Relaxed structures from a DFT study of these cases:
- an O vacancy with added N near the interface of amorphous Al2O3 on amorphous InGaZnO4
- an O vacancy near the interface of amorphous Al2O3 on amorphous InGaZnO4

They can include metastable forms and reference structures, such as a clean host or a free molecule. Learned potentials proposed many of the starting structures, and made any amorphous part.

A periodic cell (Al52Ga20In20NO157Zn20, charge +1), relaxed in r2SCAN:
270
Lattice="11 0 0 0 11 0 0 0 25.6374" pbc="T T T"
O 7.59 9.49 0.224
O 0.3 9.932 0.244
Ga 8.32 3.763 0.307
In 2.594 3.962 0.483
O 5.723 7.189 0.646
Zn 6.978 0.263 0.705
Zn 3.569 0.56 0.689
In 9.43 9.112 1.042
Ga 5.71 5.306 1.064
O 8.992 5.341 1.082
In 3.601 7.526 1.071
O 1.417 7.736 1.139
O 5.862 3.241 1.169
In 10.97 6.162 1.172
O 3.857 5.394 1.326
O 3.09 2.225 1.645
O 9.099 2.678 1.609
Zn 0.002 2.913 1.634
O 3.353 9.832 1.597
O 0.422 0.99 1.744
Zn 1.478 9.662 1.847
O 0.939 4.487 2.188
O 5.827 0.307 2.364
O 8.781 10.639 2.442
O 9.633 7.568 2.527
Ga 5.79 2.142 2.572
O 6.403 5.576 2.856
Zn 8.449 5.837 2.924
Ga 10.354 0.339 3.075
O 4.308 7.723 3.079
Ga 2.825 2.06 3.438
Zn 8.85 2.91 3.5
O 0.38 9.758 3.483
In 4.272 9.912 3.488
O 1.028 6.745 3.697
O 7.154 2.131 3.819
O 4.582 2.72 3.881
Zn 4.959 4.736 3.93
Ga 1.32 4.904 3.972
Ga 10.715 8.014 3.964
In 7.361 10.96 4.118
O 2.906 0.399 4.16
Zn 2.855 7.153 4.228
O 9.351 4.585 4.251
In 6.034 7.355 4.271
O 1.633 3.039 4.4
O 10.106 1.504 4.483
O 6.014 9.424 4.49
O 3.187 5.229 4.558
O 7.924 6.939 4.989
Zn 1.587 10.226 5.003
O 2.934 8.865 5.087
Ga 5.68 2.473 5.489
O 6.129 4.284 5.514
O 8.751 10.105 5.46
Zn 0.105 3.015 5.677
O 10.636 8.175 5.766
O 6.577 0.962 5.94
O 0.826 4.962 5.894
In 8.254 5.034 5.933
O 5.04 6.859 6.097
In 2.77 4.115 6.38
In 9.764 0.583 6.463
O 4.098 2.391 6.58
In 8.646 8.281 6.569
Zn 0.257 6.584 6.726
O 0.835 10.814 6.704
In 3.859 8.331 6.885
O 9.707 2.669 7.034
Zn 2.672 0.991 7.07
O 1.471 2.634 7.238
Zn 5.614 5.412 7.311
O 4.112 10.437 7.259
O 9.369 6.337 7.382
O 1.723 7.739 7.573
In 6.316 10.841 7.623
O 7.393 4.441 7.749
O 7.012 8.844 7.766
Ga 0.798 9.352 7.863
O 8.408 0.433 8.104
O 3.961 4.562 8.073
In 8.013 2.552 8.422
Ga 4.345 2.731 8.542
O 6.008 1.903 8.633
O 10.097 9.093 8.581
In 0.168 3.078 8.828
Zn 8.434 5.564 8.986
O 4.165 8.351 9.001
O 3.27 1.194 9.08
O 5.942 6.138 9.209
Ga 3.83 10.259 9.151
O 1.928 9.805 9.336
O 10.947 1.107 9.453
Zn 2.251 7.689 9.53
In 6.276 8.186 9.612
O 9.319 3.823 9.655
O 5.639 10.398 9.764
In 9.352 10.952 9.955
Zn 1.619 0.568 10.138
Ga 9.979 7.931 10.074
O 1.48 3.874 10.241
Ga 4.671 5.293 10.224
O 8.305 7.116 10.191
O 0.496 6.971 10.318
O 4.452 3.438 10.376
Zn 6.006 1.232 10.519
O 7.959 1.447 10.515
O 3.198 6.44 10.693
Ga 2.849 3.022 11.27
O 9.796 9.392 11.267
In 8.791 2.951 11.599
In 1.377 5.528 11.586
O 2.296 1.349 11.73
O 5.433 5.917 11.918
Zn 7.473 6.359 11.919
Ga 4.264 7.514 11.924
O 5.916 8.491 11.927
O 3.375 9.307 11.858
O 5.174 1.222 12.23
Zn 4.958 10.326 12.412
O 8.156 4.68 12.457
O 10.579 2.9 12.559
O 2.824 4.293 12.577
N 10.31 1.358 12.766
Ga 9.821 8.844 13.03
Ga 1.149 1.121 13.147
O 8.291 7.749 13.173
O 0.561 8.081 13.309
Zn 4.385 4.961 13.416
O 0.327 5.378 13.42
Ga 2.295 8.973 13.35
O 3.315 7.227 13.456
O 7.743 2.214 13.602
Ga 5.892 2.062 13.663
Ga 6.697 8.441 13.759
O 5.876 3.87 14.012
O 6.236 10.188 14.047
O 1.556 10.579 13.979
Al 7.758 4.069 14.075
Al 0.048 3.787 14.155
O 1.228 2.48 14.338
Al 0.566 6.739 14.509
O 9.577 9.923 14.474
In 9.315 1.104 14.733
O 9.398 3.654 14.908
O 7.513 5.56 15.061
O 3.152 9.116 15.101
O 5.79 7.584 15.212
Al 3.654 7.416 15.314
O 5.356 1.459 15.366
O 4.178 5.658 15.38
O 1.95 6.63 15.547
O 10.194 7.15 15.509
Al 2.02 10.326 15.739
Al 6.197 10.924 15.655
Al 5.881 5.674 15.848
O 3.13 3.368 15.89
Al 9.897 8.926 15.914
O 0.675 4.223 15.987
Al 1.482 2.466 16.111
Al 2.48 4.994 16.079
Al 8.647 6.466 16.112
O 7.859 0.31 16.162
O 2.304 0.932 16.319
O 8.267 8.266 16.347
Al 4.653 2.742 16.449
O 0.48 9.59 16.398
O 10.613 1.842 16.496
Al 9.836 3.509 16.712
O 5.804 4.085 16.804
O 5.554 9.726 16.779
Al 6.592 8.235 16.921
O 8.967 5.095 17.217
O 8.118 2.747 17.274
O 6.742 6.408 17.349
O 3.947 7.598 17.277
Al 7.334 4.256 17.658
O 2.745 10.078 17.664
Al 7.943 1.082 17.768
O 2.499 5.197 17.841
Al 4.221 9.244 17.841
O 4.344 1.886 17.94
O 1.594 2.563 18.061
Al 0.981 9.531 18.126
Al 2.671 1.006 18.161
Al 2.763 6.832 18.378
O 10.365 3.481 18.517
O 6.526 0.484 18.639
Al 10.932 1.748 18.624
O 1.402 7.894 18.579
O 9.37 0.761 18.746
Al 1.188 4.27 18.694
O 6.796 8.495 18.704
O 10.251 9.066 18.68
O 0.933 0.185 18.827
O 0.15 5.711 18.945
Al 9.491 5.015 19.247
Al 7.243 6.78 19.151
O 8.975 6.803 19.339
Al 10.727 7.407 19.324
O 7.505 4.707 19.35
Al 5.156 1.467 19.484
O 4.582 9.297 19.625
Al 9.503 10.282 19.702
Al 6.413 9.939 19.803
O 3.375 0.831 19.889
O 3.499 6.7 19.972
O 5.983 6.365 20.333
O 0.492 1.906 20.439
O 1.93 4.216 20.371
O 6.019 2.769 20.459
O 8.012 10.168 20.54
Al 1.005 0.192 20.731
Al 6.184 4.598 20.79
Al 4.882 7.733 20.757
O 5.6 0.313 20.884
O 2.072 9.732 20.851
O 9.799 4.683 20.976
Al 3.778 10.413 20.967
Al 2.988 5.451 21.097
O 0.126 7.45 21.051
O 10.464 10.398 21.122
Al 1.332 2.971 21.499
O 6.24 8.743 21.462
O 4.425 4.554 21.645
Al 6.627 1.629 21.827
Al 0.093 5.757 21.85
Al 1.68 8.163 21.796
O 3.648 8.268 22.002
O 1.871 6.275 22.183
Al 7.614 9.598 22.162
O 8.287 2.326 22.26
O 7.211 4.846 22.305
Al 8.882 4.171 22.406
O 1.038 0.479 22.544
O 2.737 2.441 22.504
O 0.494 3.974 22.654
O 3.897 10.918 22.772
Al 4.182 3.353 22.922
Al 10.636 10.252 22.896
O 7.013 0.09 23.024
O 9.091 9.073 23.011
O 5.639 2.371 23.136
O 9.825 5.92 23.129
Al 2.508 0.849 23.32
O 0.797 8.868 23.291
O 5.05 6.448 23.579
Al 4.174 7.92 23.634
Al 6.602 5.764 23.704
Al 9.312 7.455 23.776
Al 5.376 10.835 23.763
Al 8.725 1.715 23.884
O 10.028 0.538 24.202
O 9.336 3.534 24.207
O 7.606 7.166 24.193
Al 0.117 3.959 24.34
O 5.389 9.125 24.254
O 4.092 3.484 24.686
O 2.857 8.054 24.766
O 2.173 0.548 24.98
Al 5.739 2.643 25.027
Al 1.073 8.408 25.024
O 6.719 4.613 25.092
O 7.526 1.955 25.193
O 1.018 5.171 25.224
O 10.295 7.676 25.241
Al 6.587 8.226 25.202
O 5.22 0.815 25.251
O 0.612 2.599 25.351
Al 0.468 0.765 25.51

A periodic cell (Al52Ga20In20NO157Zn20, charge +4, net moment 1 μB), relaxed in HSE06:
270
Lattice="11 0 0 0 11 0 0 0 25.6374" pbc="T T T"
O 7.559 9.444 0.227
O 0.254 9.894 0.183
Ga 8.278 3.648 0.281
In 2.566 3.93 0.482
Zn 6.883 0.215 0.559
Zn 3.516 0.591 0.641
O 5.667 7.186 0.592
In 9.414 9.021 0.946
O 9.042 5.215 0.969
Ga 5.695 5.306 1.004
In 3.575 7.47 1.02
In 10.977 6.104 1.089
O 1.409 7.696 1.082
O 5.903 3.185 1.203
O 3.851 5.353 1.322
Zn 10.896 2.895 1.596
O 3.318 9.904 1.623
O 0.384 0.967 1.684
O 3.067 2.214 1.69
O 8.984 2.607 1.691
Zn 1.456 9.629 1.736
O 0.914 4.438 2.186
O 5.902 0.269 2.329
O 9.663 7.474 2.426
O 8.875 10.409 2.513
Ga 5.84 2.086 2.605
O 6.424 5.626 2.772
Zn 8.456 5.718 2.76
Ga 10.399 0.28 3.019
O 4.324 7.737 3.032
O 0.448 9.722 3.428
In 4.262 9.88 3.433
Ga 2.877 2.111 3.475
Zn 8.839 2.799 3.606
O 1.089 6.748 3.665
Zn 4.984 4.734 3.831
Ga 10.74 7.966 3.836
O 4.653 2.708 3.912
Ga 1.346 4.899 3.938
In 7.428 10.791 3.941
O 7.109 1.929 4.02
O 9.309 4.564 4.156
Zn 2.889 7.17 4.197
In 6.067 7.355 4.203
O 3.009 0.464 4.363
O 10.042 1.364 4.447
O 1.674 3.029 4.472
O 3.231 5.233 4.504
O 5.982 9.454 4.479
O 7.953 7.057 4.955
Zn 1.495 10.152 5.024
O 2.967 8.908 5.083
O 6.262 4.433 5.364
Ga 5.94 2.647 5.517
O 10.607 8.25 5.628
O 0.893 5.048 5.829
In 8.343 5.165 5.829
O 8.313 10.267 5.836
Zn 0.318 3.084 5.873
O 5.113 6.908 6.045
Zn 3.638 0.807 6.165
In 9.716 0.665 6.447
In 2.873 4.269 6.38
In 8.714 8.244 6.546
O 4.288 2.523 6.598
Zn 0.347 6.692 6.646
O 0.658 10.799 6.638
O 6.907 1.589 6.658
In 3.93 8.329 6.84
O 9.832 2.688 7.03
O 4.542 10.415 7.093
Zn 5.737 5.562 7.337
O 9.505 6.378 7.346
O 1.65 2.994 7.518
O 1.807 7.818 7.537
In 6.76 10.702 7.538
O 7.495 4.624 7.629
Ga 0.926 9.445 7.841
O 7.257 8.728 7.928
O 4.094 4.716 7.985
In 7.908 2.669 8.252
O 8.585 0.586 8.402
Ga 4.373 2.912 8.571
O 10.297 9.101 8.682
In 0.157 3.188 8.835
Zn 8.475 5.637 8.947
O 4.288 8.449 8.924
Ga 4.087 10.35 8.959
O 6.104 2.619 9.244
O 2.144 9.968 9.177
O 3.717 1.205 9.254
O 6.021 6.2 9.303
Zn 2.386 7.822 9.521
O 9.27 3.717 9.627
O 5.885 10.508 9.612
O 0.164 1.303 9.712
In 6.342 8.239 9.719
In 9.804 10.849 9.869
Zn 1.957 0.725 10.034
Ga 10.107 7.907 10.163
O 3.928 3.691 10.343
Ga 4.723 5.373 10.296
O 8.491 7.028 10.29
O 0.699 7.106 10.422
Zn 5.491 1.346 10.493
O 3.305 6.581 10.719
O 0.802 3.966 10.874
O 9.935 9.379 11.332
N 8.221 0.755 11.417
Ga 2.53 3.266 11.465
In 9.829 3.321 11.614
O 2.213 1.514 11.781
In 1.525 5.955 11.934
O 5.911 8.565 11.939
O 3.361 9.378 11.928
O 5.514 5.956 11.987
Zn 7.617 6.235 11.99
Ga 4.3 7.59 11.997
O 7.75 10.977 12.09
O 5.193 1.209 12.331
O 8.437 4.536 12.466
O 10.187 1.525 12.637
Zn 4.899 10.354 12.608
O 2.757 4.489 12.763
Ga 0.985 1.228 13.102
Ga 9.796 8.871 13.097
O 8.285 7.763 13.184
Ga 2.211 9.066 13.34
Zn 4.468 4.952 13.415
O 3.179 7.242 13.41
O 0.525 8.104 13.394
O 0.244 5.495 13.58
Ga 5.929 2.034 13.756
Ga 6.705 8.435 13.815
O 7.762 2.143 13.913
O 5.952 3.853 13.897
O 1.393 10.68 13.935
Al 7.816 4.009 14.063
O 6.19 10.156 14.148
O 1.019 2.616 14.27
Al 0.073 4.051 14.525
O 9.516 9.967 14.529
Al 0.51 6.862 14.694
In 9.248 1.069 14.854
O 9.415 3.754 14.966
O 7.483 5.558 15.007
O 3.042 9.153 15.052
O 5.699 7.574 15.183
O 4.153 5.666 15.346
Al 3.61 7.447 15.308
O 5.315 1.439 15.423
O 1.946 6.649 15.616
O 10.121 7.199 15.668
Al 1.916 10.362 15.713
Al 6.158 10.911 15.744
Al 5.857 5.66 15.81
O 3.09 3.349 15.857
Al 9.769 8.976 16.044
Al 1.431 2.486 16.117
O 0.744 4.274 16.142
Al 2.547 5.009 16.113
Al 8.537 6.463 16.163
O 7.821 0.225 16.274
O 2.227 0.954 16.282
O 8.121 8.277 16.298
O 10.524 1.858 16.389
O 0.409 9.619 16.381
Al 4.588 2.711 16.48
Al 9.65 3.423 16.796
O 5.739 4.072 16.761
O 5.464 9.709 16.805
Al 6.474 8.214 16.94
O 8.861 5.043 17.229
O 8.002 2.704 17.305
O 6.704 6.385 17.312
O 3.903 7.616 17.264
O 2.673 10.097 17.632
Al 7.227 4.235 17.68
Al 7.862 1.046 17.845
O 2.536 5.182 17.87
Al 4.139 9.256 17.863
O 4.252 1.881 17.968
O 1.506 2.537 18.056
Al 0.93 9.527 18.104
Al 2.597 0.989 18.166
Al 2.724 6.837 18.374
O 10.274 3.43 18.523
O 1.346 7.887 18.54
Al 1.152 4.276 18.638
O 10.167 9.045 18.58
O 6.426 0.461 18.66
Al 10.885 1.743 18.743
O 6.71 8.452 18.71
O 0.867 0.169 18.83
O 9.329 0.756 18.762
O 0.083 5.683 18.85
Al 9.43 5.002 19.224
Al 7.184 6.752 19.16
O 8.921 6.784 19.287
Al 10.674 7.375 19.264
O 7.42 4.705 19.354
Al 5.063 1.44 19.513
O 4.518 9.29 19.626
Al 9.461 10.244 19.676
Al 6.346 9.912 19.816
O 3.301 0.788 19.898
O 3.445 6.709 19.971
O 1.864 4.219 20.339
O 5.923 6.348 20.341
O 5.939 2.759 20.448
O 0.459 1.872 20.477
O 7.967 10.14 20.504
Al 0.97 0.147 20.735
Al 4.837 7.722 20.749
Al 6.113 4.583 20.8
O 2.012 9.683 20.815
O 5.545 0.301 20.907
O 9.751 4.67 20.941
O 0.081 7.404 20.987
Al 3.709 10.359 20.977
Al 2.937 5.44 21.078
O 10.424 10.346 21.09
O 6.195 8.745 21.443
Al 1.304 2.978 21.483
O 4.36 4.539 21.657
Al 6.577 1.633 21.799
Al 0.051 5.727 21.814
Al 1.627 8.122 21.751
O 3.61 8.284 21.981
Al 7.577 9.592 22.136
O 8.234 2.317 22.203
O 1.822 6.265 22.16
O 7.16 4.823 22.296
Al 8.837 4.156 22.376
O 0.994 0.411 22.539
O 2.68 2.427 22.505
O 0.45 3.966 22.626
O 3.834 10.9 22.763
Al 4.13 3.328 22.925
Al 10.59 10.201 22.868
O 7.008 0.097 23.01
O 9.042 9.038 22.986
O 5.585 2.34 23.129
O 9.785 5.878 23.096
O 0.746 8.811 23.244
Al 2.451 0.83 23.3
O 5.033 6.475 23.562
Al 4.156 7.948 23.603
Al 6.561 5.744 23.688
Al 9.279 7.413 23.728
Al 5.34 10.858 23.698
Al 8.67 1.673 23.807
O 9.971 0.502 24.158
O 9.286 3.488 24.162
O 7.586 7.126 24.19
O 5.382 9.149 24.21
Al 0.06 3.934 24.306
O 4.055 3.448 24.698
O 2.849 8.079 24.75
O 2.116 0.564 24.963
Al 5.711 2.639 25.018
Al 1.052 8.371 24.961
O 6.648 4.573 25.078
Al 6.55 8.208 25.146
O 5.18 0.804 25.22
O 7.498 1.931 25.151
O 1.026 5.106 25.193
O 10.287 7.619 25.185
O 0.512 2.578 25.339
Al 0.4 0.747 25.452

A periodic cell (Al52Ga20In20NO157Zn20, charge +3, net moment 2 μB), relaxed in HSE06:
270
Lattice="11 0 0 0 11 0 0 0 25.6374" pbc="T T T"
O 7.571 9.447 0.222
O 0.266 9.902 0.202
Ga 8.28 3.67 0.3
In 2.577 3.945 0.495
Zn 6.894 0.22 0.57
O 5.659 7.186 0.567
Zn 3.53 0.568 0.666
O 9.024 5.249 0.979
Ga 5.695 5.313 1.008
In 3.58 7.508 1.049
In 9.425 9.038 0.968
In 10.976 6.113 1.105
O 1.408 7.705 1.102
O 5.906 3.198 1.188
O 3.853 5.371 1.336
Zn 10.93 2.907 1.622
O 3.341 9.85 1.604
O 0.403 0.975 1.703
O 3.093 2.221 1.664
O 9.02 2.628 1.677
Zn 1.468 9.644 1.771
O 0.927 4.471 2.173
O 5.872 0.269 2.3
O 9.677 7.494 2.441
O 8.868 10.467 2.476
Ga 5.792 2.087 2.582
O 6.41 5.632 2.767
Zn 8.441 5.761 2.78
Ga 10.402 0.292 3.035
O 4.311 7.738 3.055
O 0.434 9.73 3.443
Ga 2.837 2.061 3.456
In 4.209 9.912 3.491
Zn 8.802 2.803 3.589
O 1.073 6.721 3.715
Zn 4.946 4.743 3.807
O 4.604 2.705 3.885
Ga 10.758 7.979 3.86
In 7.398 10.821 3.909
O 7.086 1.948 3.951
Ga 1.358 4.88 3.959
O 2.926 0.429 4.243
O 9.292 4.559 4.16
Zn 2.893 7.131 4.24
In 6.021 7.383 4.229
O 1.589 3.017 4.359
O 10.06 1.383 4.465
O 5.956 9.488 4.509
O 3.212 5.196 4.556
O 7.923 7.053 4.896
Zn 1.565 10.223 5.011
O 2.927 8.869 5.068
O 6.178 4.41 5.35
Ga 5.768 2.614 5.482
O 10.6 8.255 5.648
O 8.357 10.241 5.716
Zn 0.248 3.026 5.754
In 8.252 5.166 5.787
O 0.913 4.995 5.912
O 5.034 6.927 6.056
In 9.772 0.575 6.447
O 6.826 1.552 6.515
In 2.857 4.225 6.469
In 8.686 8.253 6.503
O 4.252 2.547 6.661
Zn 0.321 6.673 6.655
O 0.785 10.831 6.687
In 3.88 8.403 6.846
Zn 2.904 1.119 7.028
O 9.848 2.641 7.016
O 4.331 10.503 7.118
O 1.606 2.687 7.313
Zn 5.663 5.554 7.306
O 9.442 6.38 7.289
In 6.625 10.691 7.369
O 7.421 4.612 7.583
O 1.75 7.824 7.556
O 7.116 8.722 7.757
Ga 0.86 9.44 7.904
In 7.928 2.623 8.03
O 4.063 4.682 8.121
O 8.521 0.506 8.201
Ga 4.533 2.848 8.671
O 10.192 9.154 8.66
In 0.168 3.05 8.836
Zn 8.462 5.638 8.883
O 4.254 8.433 8.937
Ga 4.043 10.355 8.996
O 3.488 1.23 9.052
O 6.251 2.445 9.213
O 2.108 9.904 9.249
O 6.021 6.204 9.262
O 9.229 3.78 9.488
Zn 2.341 7.806 9.525
O 0.081 1.153 9.635
In 6.333 8.238 9.621
O 5.855 10.435 9.56
In 9.471 10.955 9.957
Zn 1.83 0.617 10.1
Ga 10.037 7.973 10.126
Ga 4.689 5.393 10.212
O 8.402 7.096 10.215
O 4.283 3.608 10.44
O 1.288 3.965 10.36
O 0.596 7.097 10.372
Zn 6.226 1.071 10.585
O 3.245 6.542 10.704
O 8.13 1.105 11.022
In 8.491 3.049 11.274
Ga 2.732 3.197 11.293
O 9.842 9.408 11.329
In 1.398 5.685 11.647
O 2.353 1.465 11.747
Zn 7.506 6.36 11.927
O 5.912 8.543 11.944
O 3.36 9.347 11.937
O 5.46 5.96 11.956
Ga 4.283 7.552 11.974
O 5.262 1.171 12.261
O 10.341 2.542 12.364
O 8.176 4.617 12.442
Zn 4.942 10.326 12.517
N 10.426 1.362 12.717
O 2.74 4.394 12.666
Ga 9.789 8.875 13.073
O 8.277 7.76 13.207
Ga 1.447 1.171 13.252
Zn 4.434 4.912 13.376
O 0.527 8.117 13.388
Ga 2.271 8.96 13.386
O 0.269 5.427 13.456
O 3.282 7.241 13.469
Ga 5.951 1.965 13.722
O 7.812 2.127 13.823
Ga 6.681 8.435 13.8
O 5.914 3.786 13.93
O 1.504 10.592 14.012
Al 7.767 4.022 14.082
O 6.22 10.167 14.137
O 1.083 2.544 14.313
Al 0.055 3.962 14.369
O 9.543 9.949 14.542
Al 0.535 6.782 14.571
In 9.191 1.011 14.948
O 9.404 3.743 14.919
O 7.465 5.531 15.044
O 3.091 9.101 15.127
O 5.742 7.562 15.225
Al 3.631 7.398 15.322
O 5.315 1.422 15.413
O 4.159 5.624 15.36
O 1.935 6.603 15.567
O 10.149 7.135 15.568
Al 6.127 10.884 15.745
Al 1.967 10.288 15.799
O 3.08 3.326 15.881
Al 5.848 5.657 15.852
Al 9.835 8.899 15.984
Al 1.422 2.466 16.144
O 0.686 4.232 16.056
Al 2.511 4.982 16.096
Al 8.582 6.435 16.126
O 7.779 0.216 16.302
O 2.219 0.922 16.305
O 8.197 8.234 16.346
O 10.52 1.84 16.399
O 0.426 9.567 16.427
Al 4.598 2.704 16.48
Al 9.716 3.462 16.755
O 5.75 4.054 16.789
O 5.477 9.677 16.822
Al 6.529 8.2 16.948
O 8.894 5.052 17.224
O 8.04 2.706 17.276
O 6.702 6.368 17.349
O 3.896 7.567 17.285
Al 7.261 4.234 17.672
O 2.683 10.066 17.662
Al 7.858 1.062 17.863
O 2.489 5.162 17.856
Al 4.149 9.206 17.871
O 4.257 1.862 17.969
O 1.506 2.53 18.063
Al 2.602 0.976 18.181
Al 0.927 9.502 18.16
Al 2.719 6.802 18.393
O 10.291 3.433 18.518
O 1.353 7.86 18.578
O 6.431 0.461 18.674
Al 10.882 1.738 18.743
Al 1.146 4.258 18.681
O 6.739 8.452 18.72
O 10.195 9.034 18.672
O 0.874 0.168 18.839
O 9.327 0.753 18.772
O 0.09 5.672 18.903
Al 7.196 6.746 19.166
Al 9.433 4.987 19.252
O 8.927 6.766 19.328
Al 10.675 7.364 19.314
O 7.452 4.672 19.357
Al 5.065 1.426 19.523
O 4.527 9.264 19.633
Al 9.46 10.251 19.708
Al 6.349 9.9 19.828
O 3.303 0.774 19.908
O 3.46 6.678 19.982
O 5.937 6.327 20.339
O 1.883 4.2 20.36
O 0.462 1.879 20.478
O 5.952 2.739 20.455
O 7.963 10.15 20.526
Al 0.972 0.153 20.749
Al 6.129 4.564 20.802
Al 4.849 7.698 20.767
O 2 9.677 20.818
O 5.54 0.281 20.913
O 9.765 4.647 20.966
O 0.077 7.399 21.034
Al 3.709 10.334 20.989
Al 2.95 5.425 21.099
O 10.418 10.377 21.121
O 6.209 8.723 21.446
Al 1.31 2.964 21.506
O 4.375 4.52 21.654
Al 6.586 1.613 21.814
Al 0.06 5.717 21.843
Al 1.626 8.122 21.776
O 3.613 8.297 21.981
O 8.241 2.308 22.223
O 1.836 6.262 22.172
Al 7.579 9.582 22.153
O 7.167 4.816 22.299
Al 8.839 4.15 22.397
O 1.006 0.426 22.547
O 2.694 2.421 22.515
O 0.47 3.966 22.645
O 3.834 10.892 22.77
Al 4.142 3.323 22.932
Al 10.596 10.214 22.893
O 6.999 0.084 23.014
O 9.05 9.04 22.997
O 5.592 2.332 23.133
O 9.785 5.876 23.112
Al 2.462 0.829 23.318
O 0.758 8.827 23.263
O 5.034 6.476 23.504
Al 4.156 7.944 23.609
Al 6.561 5.749 23.683
Al 9.283 7.416 23.743
Al 5.338 10.854 23.71
Al 8.689 1.687 23.833
O 9.982 0.508 24.174
O 9.297 3.493 24.172
O 7.583 7.136 24.18
O 5.382 9.144 24.211
Al 0.073 3.934 24.325
O 4.067 3.466 24.696
O 2.848 8.063 24.752
O 2.128 0.555 24.977
Al 5.715 2.641 25.022
Al 1.058 8.379 24.986
O 6.655 4.586 25.072
O 5.182 0.807 25.22
O 7.504 1.937 25.159
O 1.027 5.118 25.196
O 10.29 7.631 25.194
Al 6.558 8.216 25.151
O 0.528 2.578 25.347
Al 0.418 0.752 25.479
